Relaxed structures: WSeTe on PbI2

In the stack, the two sheets are strained by up to about 3% to share a cell.

The stack (I8Pb4Se7Te7W7), relaxed in r2SCAN+rVV10:
33
Lattice="9.0893 0 0 -4.5446 7.8715 0 0 0 25.0928" pbc="T T F"
I 0 2.623 6.995
I 4.544 2.624 6.995
I -2.272 6.56 6.995
I 2.273 6.56 6.995
Pb 0 0.001 8.881
Pb 4.545 0 8.88
Pb -2.272 3.936 8.881
Pb 2.273 3.935 8.881
I 2.273 1.314 10.777
I 6.82 1.313 10.776
I -0.003 5.246 10.765
I 4.545 5.246 10.778
Te 5.5 0.918 14.628
Te -0.338 2.045 14.623
Te 2.907 3.171 14.623
Te 6.156 4.292 14.623
Te 0.312 5.419 14.64
Te 3.553 6.545 14.626
Te -2.287 7.662 14.627
W 0.308 0.17 16.478
W 3.555 1.295 16.478
W 6.803 2.419 16.477
W 0.96 3.542 16.48
W 4.206 4.669 16.476
W -1.638 5.791 16.481
W 1.61 6.919 16.483
Se 5.503 0.921 18.088
Se -0.34 2.044 18.087
Se 2.908 3.169 18.086
Se 6.153 4.292 18.087
Se 0.31 5.417 18.09
Se 3.557 6.542 18.088
Se -2.288 7.667 18.087
